Relaxed structures from a DFT study of interstitial Si at the Si core of the Frank partial of vacancy type in SiC (P63mc)

They can include metastable forms and reference structures, such as a clean host or a free molecule. Learned potentials proposed many of the starting structures, and made any amorphous part.

The defect in the perfect supercell (C384Si385, charge +1, net moment 1 μB), relaxed in r2SCAN:
769
Lattice="15.992 -20.1532 0 15.992 20.1532 0 0 0 12.3107" pbc="T T T"
C 15.992 -18.293 0.02
Si 17.78 -17.621 0.023
C 17.762 -15.724 0.001
C 21.321 -13.228 0
Si 21.324 -10.076 -0.001
C 21.324 -8.188 -0.001
Si 7.108 -7.558 0.001
Si 23.101 -7.56 0.001
C 7.11 -5.664 0.003
C 12.439 -5.656 -0.001
C 17.771 -5.657 -0.001
C 23.101 -5.665 0.001
Si 26.652 -5.052 0.003
Si 5.334 -5.046 0.005
Si 10.662 -5.035 0.001
Si 15.994 -5.033 -0.001
Si 21.325 -5.038 0
C 5.334 -3.156 0.008
C 21.325 -3.15 0
C 26.653 -3.163 0.002
C 10.663 -3.148 0.003
C 15.994 -3.147 0
Si 3.559 -2.533 0.01
Si 8.887 -2.52 0.005
Si 14.217 -2.517 0.001
Si 19.547 -2.518 -0.001
Si 24.875 -2.526 0
C 3.556 -0.634 0.014
C 8.886 -0.626 0.007
C 14.217 -0.624 0.002
C 19.548 -0.625 -0.001
Si 5.336 -0.006 0.01
Si 10.664 -0.002 0.004
Si 15.994 -0.001 0.001
C 5.328 1.884 0.01
C 10.662 1.886 0.004
C 15.993 1.887 0.001
Si 7.109 2.517 0.006
Si 12.439 2.517 0.002
Si 17.769 2.517 -0.001
C 7.105 4.411 0.003
C 12.437 4.411 0.002
C 17.769 4.41 -0.001
Si 5.332 5.038 0.003
Si 10.661 5.034 0.002
Si 15.991 5.033 0.001
C 10.66 6.922 0.002
C 15.991 6.921 0.001
Si 8.884 7.554 0.001
Si 14.215 7.55 0.002
Si 19.544 7.552 0
C 8.883 9.448 0.001
C 14.215 9.444 0.002
C 19.546 9.446 0.002
Si 10.661 10.069 0.002
Si 15.992 10.065 0.003
Si 21.321 10.072 0
C 10.66 11.957 0.002
C 15.993 11.954 0.004
C 21.324 11.96 0.002
Si 12.438 12.582 0.003
Si 17.771 12.582 0.004
C 12.438 14.477 0.004
C 17.772 14.477 0.007
Si 15.994 15.09 0.007
C 15.995 16.982 0.011
Si 15.986 20.062 0.013
Si 14.539 -16.945 0.569
C 15.078 -15.533 1.492
Si 18.661 -15.111 1.544
Si 13.251 -14.981 1.544
C 18.655 -13.224 1.537
C 13.298 -13.143 1.53
Si 16.887 -12.568 1.537
Si 11.518 -12.55 1.533
C 11.538 -10.671 1.535
C 16.881 -10.683 1.536
C 22.21 -10.703 1.538
Si 7.992 -10.073 1.538
Si 13.322 -10.058 1.535
Si 18.661 -10.067 1.536
C 7.996 -8.187 1.54
C 13.326 -8.176 1.537
C 18.659 -8.182 1.537
C 23.988 -8.193 1.54
Si 9.772 -7.551 1.539
Si 20.437 -7.555 1.538
Si 25.765 -7.566 1.541
Si 15.104 -7.546 1.536
C 9.774 -5.659 1.54
C 15.105 -5.656 1.538
C 20.436 -5.661 1.538
C 25.765 -5.67 1.542
Si 7.998 -5.04 1.542
Si 13.328 -5.033 1.539
Si 18.66 -5.035 1.538
Si 23.989 -5.043 1.54
C 7.998 -3.151 1.544
C 23.99 -3.153 1.54
C 29.32 -3.17 1.545
C 13.328 -3.147 1.54
C 18.66 -3.148 1.538
Si 6.223 -2.525 1.547
Si 11.552 -2.518 1.542
Si 16.882 -2.517 1.539
Si 22.212 -2.52 1.538
Si 27.537 -2.541 1.541
C 6.221 -0.629 1.549
C 11.551 -0.624 1.543
C 16.882 -0.624 1.539
C 22.215 -0.625 1.537
C 27.54 -0.639 1.537
Si 29.325 -0.09 1.534
Si 8 -0.003 1.546
Si 13.329 -0.001 1.541
Si 18.659 -0.001 1.538
Si 23.99 -0.002 1.536
C 7.996 1.885 1.544
C 13.327 1.887 1.541
C 18.658 1.887 1.538
C 23.993 1.888 1.534
C 29.331 1.862 1.538
Si 9.775 2.517 1.543
Si 15.104 2.517 1.54
Si 20.434 2.517 1.536
Si 25.768 2.522 1.525
C 4.439 4.411 1.542
C 9.772 4.411 1.541
C 15.103 4.41 1.539
C 20.434 4.411 1.536
C 25.76 4.419 1.531
Si 7.996 5.035 1.542
Si 13.326 5.033 1.54
Si 18.656 5.034 1.538
Si 23.979 5.04 1.534
C 7.995 6.923 1.54
C 13.326 6.921 1.54
C 18.657 6.922 1.539
C 23.984 6.929 1.535
Si 6.22 7.556 1.539
Si 11.549 7.551 1.54
Si 16.88 7.55 1.54
Si 22.206 7.557 1.538
C 11.549 9.446 1.54
C 16.881 9.444 1.541
C 22.21 9.45 1.539
Si 7.996 10.072 1.539
Si 13.326 10.066 1.541
Si 18.658 10.066 1.541
C 13.327 11.954 1.542
C 18.66 11.955 1.543
Si 15.104 12.579 1.544
Si 20.437 12.586 1.542
C 15.105 14.475 1.547
C 20.441 14.48 1.545
Si 13.326 15.091 1.544
Si 18.665 15.092 1.547
C 2.677 -3.173 1.55
C 0.913 -0.675 1.572
Si 2.682 -0.02 1.556
C 2.665 1.879 1.556
Si 4.45 2.516 1.551
Si 16.894 17.584 1.554
Si 15.235 -18.605 1.766
Si 17.816 -17.652 3.117
C 17.76 -15.757 3.074
Si 15.995 -15.111 3.077
C 10.657 -13.217 3.071
C 15.99 -13.219 3.069
C 21.322 -13.229 3.078
Si 14.215 -12.567 3.079
Si 19.548 -12.593 3.076
C 8.882 -10.697 3.077
C 14.216 -10.682 3.075
C 19.546 -10.699 3.075
Si 10.654 -10.062 3.079
Si 15.994 -10.061 3.075
Si 21.324 -10.077 3.077
C 10.66 -8.179 3.079
C 15.993 -8.178 3.075
C 21.323 -8.189 3.077
Si 7.108 -7.559 3.08
Si 17.771 -7.55 3.076
Si 23.1 -7.56 3.078
Si 12.437 -7.548 3.077
C 7.111 -5.665 3.082
C 12.439 -5.657 3.078
C 17.771 -5.658 3.076
C 23.101 -5.665 3.078
Si 26.653 -5.051 3.081
Si 5.336 -5.048 3.084
Si 10.662 -5.035 3.079
Si 15.994 -5.033 3.077
Si 21.324 -5.039 3.077
C 5.336 -3.158 3.087
C 21.325 -3.151 3.077
C 26.655 -3.16 3.081
C 10.663 -3.148 3.081
C 15.994 -3.147 3.078
Si 3.562 -2.538 3.091
Si 8.887 -2.52 3.083
Si 14.217 -2.517 3.079
Si 19.547 -2.519 3.077
Si 24.877 -2.523 3.078
C 30.219 -0.674 3.11
C 3.561 -0.638 3.097
C 8.886 -0.626 3.084
C 14.217 -0.624 3.079
C 19.548 -0.625 3.077
C 24.883 -0.625 3.075
Si 5.34 -0.008 3.091
Si 10.664 -0.002 3.082
Si 15.993 -0.001 3.078
Si 21.324 -0.002 3.076
Si 26.658 -0.005 3.077
C 5.335 1.883 3.089
C 10.662 1.886 3.081
C 15.992 1.887 3.078
C 21.325 1.887 3.074
C 26.671 1.89 3.062
Si 7.113 2.516 3.084
Si 12.439 2.517 3.08
Si 17.769 2.517 3.077
Si 23.099 2.518 3.071
Si 28.438 2.534 3.085
C 7.107 4.41 3.081
C 12.437 4.411 3.079
C 17.768 4.411 3.077
C 23.098 4.413 3.073
C 28.433 4.431 3.065
Si 5.333 5.036 3.082
Si 10.662 5.034 3.08
Si 15.991 5.033 3.078
Si 21.319 5.035 3.075
Si 26.64 5.048 3.071
C 10.66 6.922 3.079
C 15.991 6.921 3.079
C 21.321 6.923 3.077
Si 14.214 7.55 3.079
Si 8.885 7.553 3.079
Si 19.544 7.552 3.078
Si 24.868 7.563 3.076
C 8.883 9.447 3.078
C 14.215 9.444 3.08
C 19.546 9.446 3.08
Si 10.661 10.068 3.079
Si 15.992 10.064 3.081
Si 21.322 10.071 3.079
C 10.661 11.957 3.08
C 15.993 11.953 3.083
C 21.325 11.958 3.081
Si 12.438 12.582 3.082
Si 17.771 12.579 3.083
C 12.438 14.477 3.084
C 17.775 14.473 3.086
Si 15.997 15.085 3.09
C 16.002 16.976 3.1
Si 14.217 17.584 3.094
Si 16.057 19.984 3.192
C 16.107 -18.392 3.274
C 15.105 -15.756 4.6
Si 13.329 -15.108 4.612
Si 18.658 -15.118 4.619
C 13.328 -13.221 4.608
C 18.655 -13.229 4.612
Si 11.546 -12.588 4.612
Si 16.882 -12.587 4.609
C 11.55 -10.695 4.612
C 16.881 -10.695 4.611
C 22.211 -10.703 4.615
Si 7.993 -10.076 4.617
Si 13.325 -10.065 4.615
Si 18.659 -10.072 4.613
C 7.996 -8.189 4.618
C 13.326 -8.18 4.615
C 18.658 -8.186 4.614
C 23.988 -8.193 4.617
Si 9.772 -7.552 4.618
Si 20.436 -7.556 4.615
Si 25.765 -7.565 4.619
Si 15.104 -7.548 4.614
C 9.774 -5.66 4.619
C 15.104 -5.657 4.615
C 20.435 -5.662 4.616
C 25.765 -5.67 4.619
Si 7.999 -5.04 4.621
Si 13.328 -5.033 4.617
Si 18.659 -5.036 4.615
Si 23.988 -5.043 4.617
C 2.684 -3.179 4.632
C 7.999 -3.152 4.622
C 23.99 -3.153 4.616
C 29.318 -3.174 4.629
C 13.328 -3.147 4.618
C 18.659 -3.149 4.616
Si 6.225 -2.525 4.626
Si 11.552 -2.518 4.62
Si 16.882 -2.517 4.616
Si 22.212 -2.521 4.615
Si 27.542 -2.533 4.62
C 6.224 -0.629 4.629
C 11.551 -0.624 4.62
C 16.882 -0.624 4.617
C 22.214 -0.626 4.614
C 27.546 -0.633 4.616
Si 2.694 -0.022 4.65
Si 8.001 -0.003 4.624
Si 13.328 -0.001 4.619
Si 18.658 -0.001 4.615
Si 23.989 -0.003 4.613
Si 29.319 -0.02 4.629
C 2.694 1.872 4.649
C 7.998 1.885 4.623
C 13.327 1.887 4.619
C 18.658 1.886 4.615
C 23.993 1.887 4.608
C 29.33 1.88 4.608
Si 4.462 2.513 4.636
Si 9.776 2.517 4.621
Si 15.104 2.517 4.617
Si 20.433 2.517 4.613
Si 25.767 2.519 4.606
C 4.441 4.409 4.619
C 9.773 4.411 4.619
C 15.103 4.41 4.617
C 20.433 4.411 4.614
C 25.765 4.415 4.607
Si 7.998 5.035 4.619
Si 13.326 5.033 4.618
Si 18.655 5.033 4.615
Si 23.983 5.038 4.611
C 7.995 6.923 4.617
C 13.326 6.921 4.618
C 18.657 6.921 4.617
C 23.986 6.926 4.614
Si 6.221 7.556 4.616
Si 11.549 7.551 4.618
Si 16.879 7.55 4.618
Si 22.208 7.555 4.616
C 11.549 9.445 4.618
C 16.881 9.444 4.619
C 22.211 9.449 4.617
Si 7.997 10.072 4.617
Si 13.326 10.065 4.619
Si 18.657 10.066 4.619
C 13.326 11.953 4.62
C 18.66 11.954 4.622
Si 15.104 12.578 4.623
Si 20.438 12.584 4.62
C 15.104 14.472 4.627
C 20.442 14.477 4.623
Si 13.325 15.091 4.626
Si 18.668 15.089 4.626
Si 15.112 -17.651 4.669
C 0.937 -0.705 4.704
Si 16.903 17.572 4.658
Si 15.997 -15.115 6.145
C 10.661 -13.225 6.149
C 15.992 -13.226 6.144
Si 14.216 -12.588 6.149
Si 15.993 -10.067 6.148
C 21.323 1.886 6.15
C 26.655 1.886 6.144
Si 23.096 2.518 6.147
Si 28.429 2.517 6.144
C 23.098 4.412 6.149
C 28.43 4.413 6.142
Si 26.65 5.041 6.147
C 16.002 -18.281 6.191
Si 17.78 -17.643 6.176
C 17.77 -15.746 6.156
C 21.323 -13.229 6.154
Si 19.549 -12.594 6.151
C 8.884 -10.7 6.154
C 14.216 -10.695 6.15
C 19.546 -10.701 6.151
Si 10.66 -10.072 6.153
Si 21.324 -10.077 6.154
C 10.661 -8.185 6.154
C 15.992 -8.181 6.151
C 21.323 -8.189 6.154
Si 7.108 -7.56 6.157
Si 12.437 -7.55 6.154
Si 17.77 -7.552 6.153
Si 23.1 -7.56 6.155
C 7.111 -5.666 6.159
C 12.439 -5.658 6.155
C 17.77 -5.659 6.154
C 23.1 -5.665 6.155
Si 5.336 -5.048 6.162
Si 10.663 -5.036 6.157
Si 15.993 -5.034 6.154
Si 21.324 -5.039 6.154
Si 26.653 -5.049 6.158
C 5.339 -3.158 6.166
C 21.324 -3.151 6.154
C 26.654 -3.158 6.157
C 10.664 -3.149 6.159
C 15.994 -3.147 6.155
Si 3.566 -2.535 6.172
Si 8.888 -2.52 6.161
Si 14.217 -2.516 6.156
Si 19.547 -2.519 6.154
Si 24.876 -2.524 6.155
C 3.571 -0.638 6.182
C 8.887 -0.626 6.163
C 14.217 -0.623 6.157
C 19.547 -0.625 6.154
C 24.878 -0.628 6.152
C 30.215 -0.64 6.162
Si 5.344 -0.007 6.173
Si 10.664 -0.001 6.16
Si 15.993 -0.001 6.156
Si 21.323 -0.002 6.152
Si 26.652 -0.006 6.154
C 5.342 1.883 6.172
C 10.662 1.886 6.16
C 15.992 1.886 6.156
Si 7.116 2.517 6.165
Si 12.439 2.517 6.158
Si 17.769 2.517 6.154
C 7.108 4.411 6.158
C 12.438 4.411 6.157
C 17.768 4.41 6.154
Si 5.334 5.036 6.158
Si 10.662 5.034 6.158
Si 15.991 5.033 6.156
Si 21.32 5.035 6.152
C 10.66 6.922 6.157
C 15.991 6.92 6.157
C 21.322 6.923 6.154
Si 14.214 7.55 6.157
Si 8.885 7.553 6.156
Si 19.544 7.552 6.156
Si 24.874 7.559 6.152
C 8.883 9.447 6.156
C 14.215 9.444 6.158
C 19.546 9.446 6.158
Si 10.661 10.068 6.157
Si 15.992 10.064 6.159
Si 21.322 10.071 6.157
C 10.66 11.956 6.157
C 15.993 11.952 6.161
C 21.325 11.958 6.159
Si 12.437 12.582 6.16
Si 17.77 12.581 6.161
C 12.436 14.476 6.162
C 17.772 14.475 6.164
Si 15.992 15.086 6.17
C 15.992 16.972 6.18
Si 14.218 17.612 6.164
Si 16.001 20.13 6.194
Si 15.103 -17.638 7.705
C 15.103 -15.739 7.68
Si 13.324 -15.111 7.681
Si 18.663 -15.114 7.691
C 13.327 -13.223 7.686
C 18.658 -13.225 7.689
Si 11.547 -12.59 7.688
Si 16.886 -12.581 7.678
C 11.55 -10.697 7.691
C 16.883 -10.69 7.683
C 22.211 -10.703 7.693
Si 7.994 -10.077 7.693
Si 13.325 -10.067 7.688
Si 18.66 -10.07 7.688
C 7.997 -8.189 7.695
C 13.326 -8.182 7.691
C 18.659 -8.184 7.691
C 23.988 -8.193 7.694
Si 9.772 -7.554 7.693
Si 20.436 -7.555 7.693
Si 25.764 -7.565 7.695
Si 15.103 -7.548 7.69
C 9.774 -5.661 7.695
C 15.104 -5.656 7.692
C 20.436 -5.662 7.693
C 25.764 -5.67 7.695
Si 7.999 -5.04 7.698
Si 13.328 -5.033 7.693
Si 18.659 -5.036 7.693
Si 23.988 -5.043 7.694
C 2.67 -3.162 7.707
C 8 -3.152 7.7
C 23.988 -3.154 7.693
C 29.318 -3.166 7.699
C 13.329 -3.147 7.695
C 18.659 -3.149 7.693
Si 6.225 -2.524 7.704
Si 11.552 -2.517 7.697
Si 16.882 -2.517 7.694
Si 22.211 -2.521 7.693
Si 27.541 -2.529 7.696
C 0.895 -0.641 7.724
C 6.226 -0.629 7.709
C 11.552 -0.624 7.698
C 16.882 -0.624 7.694
C 22.211 -0.627 7.691
C 27.543 -0.631 7.692
Si 2.672 -0.01 7.714
Si 8.002 -0.003 7.704
Si 13.329 -0.001 7.697
Si 18.658 -0.001 7.693
Si 23.984 -0.004 7.69
Si 29.318 -0.011 7.693
C 2.669 1.882 7.715
C 7.999 1.886 7.704
C 13.327 1.887 7.696
C 18.658 1.886 7.692
C 23.982 1.886 7.684
C 29.319 1.883 7.671
Si 4.447 2.515 7.706
Si 9.776 2.517 7.7
Si 15.104 2.517 7.695
Si 20.433 2.517 7.69
Si 25.752 2.519 7.679
C 4.444 4.411 7.696
C 9.772 4.411 7.697
C 15.103 4.41 7.695
C 20.433 4.411 7.69
C 25.761 4.414 7.682
Si 7.997 5.035 7.697
Si 13.326 5.033 7.696
Si 18.655 5.033 7.693
Si 23.983 5.038 7.687
C 7.995 6.923 7.695
C 13.326 6.921 7.696
C 18.656 6.921 7.694
C 23.986 6.926 7.69
Si 6.221 7.556 7.693
Si 11.549 7.551 7.696
Si 16.879 7.55 7.695
Si 22.208 7.555 7.692
C 11.549 9.445 7.696
C 16.881 9.444 7.697
C 22.211 9.449 7.695
Si 7.997 10.072 7.694
Si 13.326 10.065 7.697
Si 18.657 10.067 7.697
C 13.326 11.952 7.698
C 18.659 11.955 7.699
Si 15.103 12.579 7.701
Si 20.435 12.588 7.698
C 15.101 14.472 7.705
C 20.437 14.483 7.7
Si 13.325 15.097 7.699
Si 18.661 15.101 7.703
Si 16.886 17.614 7.712
C 15.987 -18.273 9.245
Si 17.762 -17.633 9.245
C 17.77 -15.736 9.23
Si 16.006 -15.085 9.196
C 10.658 -13.223 9.226
C 15.998 -13.201 9.214
C 21.323 -13.228 9.232
Si 14.216 -12.577 9.218
Si 19.551 -12.59 9.226
C 8.883 -10.699 9.231
C 14.216 -10.687 9.226
C 19.547 -10.697 9.228
Si 10.658 -10.069 9.228
Si 15.993 -10.059 9.221
Si 21.325 -10.076 9.231
C 10.661 -8.183 9.231
C 15.992 -8.177 9.227
C 21.324 -8.188 9.232
Si 7.107 -7.558 9.234
Si 23.101 -7.56 9.233
Si 12.437 -7.549 9.229
Si 17.771 -7.55 9.23
C 7.109 -5.664 9.236
C 12.439 -5.657 9.232
C 17.771 -5.658 9.232
C 23.101 -5.665 9.233
Si 26.652 -5.05 9.234
Si 5.333 -5.045 9.239
Si 10.663 -5.035 9.234
Si 15.994 -5.034 9.231
Si 21.324 -5.039 9.232
C 5.333 -3.155 9.242
C 21.324 -3.151 9.232
C 26.651 -3.161 9.232
C 10.664 -3.148 9.236
C 15.994 -3.147 9.233
Si 3.559 -2.528 9.245
Si 8.888 -2.52 9.239
Si 14.217 -2.517 9.234
Si 19.547 -2.519 9.232
Si 24.874 -2.525 9.232
C 8.888 -0.626 9.241
C 14.217 -0.624 9.235
C 19.547 -0.625 9.232
C 24.873 -0.629 9.229
C 30.211 -0.647 9.226
Si 5.335 -0.005 9.246
Si 10.665 -0.001 9.238
Si 15.994 -0.001 9.233
Si 21.322 -0.003 9.231
Si 26.645 -0.007 9.226
C 5.329 1.885 9.247
C 10.663 1.886 9.238
C 15.993 1.887 9.233
C 21.321 1.886 9.229
C 26.632 1.885 9.213
Si 7.109 2.517 9.241
Si 12.44 2.517 9.236
Si 17.769 2.517 9.232
Si 23.095 2.517 9.226
Si 28.401 2.507 9.186
C 7.106 4.411 9.237
C 12.438 4.411 9.235
C 17.769 4.41 9.232
C 23.096 4.412 9.225
C 28.421 4.41 9.213
Si 5.333 5.037 9.234
Si 10.661 5.034 9.236
Si 15.991 5.033 9.233
Si 21.319 5.035 9.229
Si 26.644 5.042 9.22
C 10.66 6.922 9.235
C 15.991 6.92 9.234
C 21.321 6.923 9.23
Si 14.214 7.55 9.235
Si 8.884 7.553 9.234
Si 19.544 7.552 9.233
Si 24.871 7.561 9.228
C 8.883 9.448 9.234
C 14.215 9.444 9.236
C 19.546 9.446 9.235
Si 10.661 10.068 9.235
Si 15.992 10.065 9.236
Si 21.321 10.072 9.233
C 10.66 11.957 9.235
C 15.993 11.953 9.238
C 21.324 11.96 9.235
Si 12.437 12.582 9.236
Si 17.77 12.583 9.238
C 12.436 14.476 9.236
C 17.771 14.478 9.241
Si 15.993 15.094 9.241
C 15.993 16.984 9.245
Si 14.217 17.612 9.234
Si 15.989 20.141 9.247
C 3.556 -0.63 9.253
Si 15.031 -17.622 10.732
C 15.112 -15.697 10.733
Si 13.31 -15.082 10.738
Si 16.895 -12.55 10.741
Si 29.298 -0.033 10.74
C 29.268 1.836 10.686
Si 18.664 -15.107 10.763
C 13.322 -13.203 10.759
C 18.657 -13.218 10.765
Si 11.538 -12.578 10.763
C 11.547 -10.688 10.768
C 16.886 -10.671 10.758
C 22.21 -10.703 10.771
Si 7.991 -10.073 10.769
Si 13.323 -10.058 10.763
Si 18.664 -10.063 10.766
C 7.996 -8.186 10.771
C 13.326 -8.176 10.768
C 18.661 -8.179 10.769
C 23.988 -8.192 10.772
Si 9.771 -7.551 10.769
Si 20.438 -7.553 10.771
Si 25.765 -7.565 10.773
Si 15.104 -7.547 10.768
C 9.774 -5.659 10.772
C 15.105 -5.656 10.77
C 20.437 -5.66 10.771
C 25.765 -5.67 10.774
Si 7.998 -5.039 10.775
Si 13.328 -5.033 10.771
Si 18.66 -5.035 10.771
Si 23.988 -5.044 10.772
C 2.669 -3.162 10.783
C 7.998 -3.151 10.777
C 23.989 -3.154 10.771
C 29.315 -3.172 10.771
C 13.329 -3.147 10.773
C 18.66 -3.148 10.771
Si 6.223 -2.524 10.78
Si 11.552 -2.517 10.775
Si 16.882 -2.517 10.772
Si 22.212 -2.521 10.771
Si 27.536 -2.538 10.771
C 0.893 -0.643 10.783
C 6.222 -0.628 10.783
C 11.552 -0.624 10.776
C 16.882 -0.624 10.772
C 22.212 -0.626 10.77
C 27.53 -0.644 10.766
Si 2.668 -0.008 10.789
Si 8 -0.003 10.78
Si 13.329 -0.001 10.774
Si 18.659 -0.001 10.771
Si 23.986 -0.004 10.768
C 2.651 1.887 10.793
C 7.996 1.886 10.779
C 13.328 1.887 10.774
C 18.658 1.886 10.771
C 23.983 1.886 10.765
Si 4.44 2.518 10.783
Si 9.774 2.517 10.776
Si 15.104 2.517 10.773
Si 20.434 2.517 10.769
Si 25.753 2.519 10.757
C 4.44 4.413 10.775
C 9.771 4.411 10.775
C 15.103 4.41 10.773
C 20.434 4.411 10.769
C 25.756 4.417 10.759
Si 7.996 5.035 10.775
Si 13.326 5.033 10.774
Si 18.656 5.033 10.771
Si 23.978 5.039 10.763
C 7.995 6.923 10.773
C 13.326 6.921 10.774
C 18.657 6.921 10.772
C 23.983 6.928 10.767
Si 6.22 7.557 10.772
Si 11.549 7.551 10.774
Si 16.88 7.55 10.773
Si 22.206 7.557 10.769
C 11.549 9.445 10.774
C 16.881 9.444 10.774
C 22.209 9.45 10.771
Si 7.996 10.072 10.772
Si 13.326 10.066 10.774
Si 18.657 10.067 10.774
C 13.326 11.954 10.775
C 18.659 11.956 10.776
Si 15.104 12.58 10.776
Si 20.436 12.588 10.775
C 15.103 14.475 10.779
C 20.437 14.484 10.777
Si 13.325 15.093 10.774
Si 18.661 15.1 10.779
Si 16.886 17.608 10.78
Si 16.038 -14.983 12.248
Si 28.418 2.528 12.221
C 10.646 -13.201 12.304
C 16.003 -13.144 12.281
Si 14.207 -12.552 12.292
Si 19.548 -12.59 12.307
C 8.878 -10.691 12.308
C 14.213 -10.673 12.302
C 19.544 -10.697 12.307
Si 10.652 -10.06 12.305
Si 15.995 -10.058 12.303
C 10.659 -8.177 12.308
C 15.993 -8.176 12.307
Si 12.437 -7.547 12.308
Si 17.772 -7.549 12.308
C 30.193 -0.667 12.287
C 24.878 -0.629 12.309
Si 21.324 -0.002 12.309
Si 26.651 -0.008 12.302
C 21.324 1.886 12.308
C 26.649 1.883 12.296
Si 23.098 2.518 12.306
C 23.098 4.413 12.305
C 28.396 4.453 12.296
Si 21.319 5.036 12.308
Si 26.616 5.068 12.298
C 21.321 6.924 12.309
Si 24.861 7.571 12.305
Si 14.211 17.591 12.307
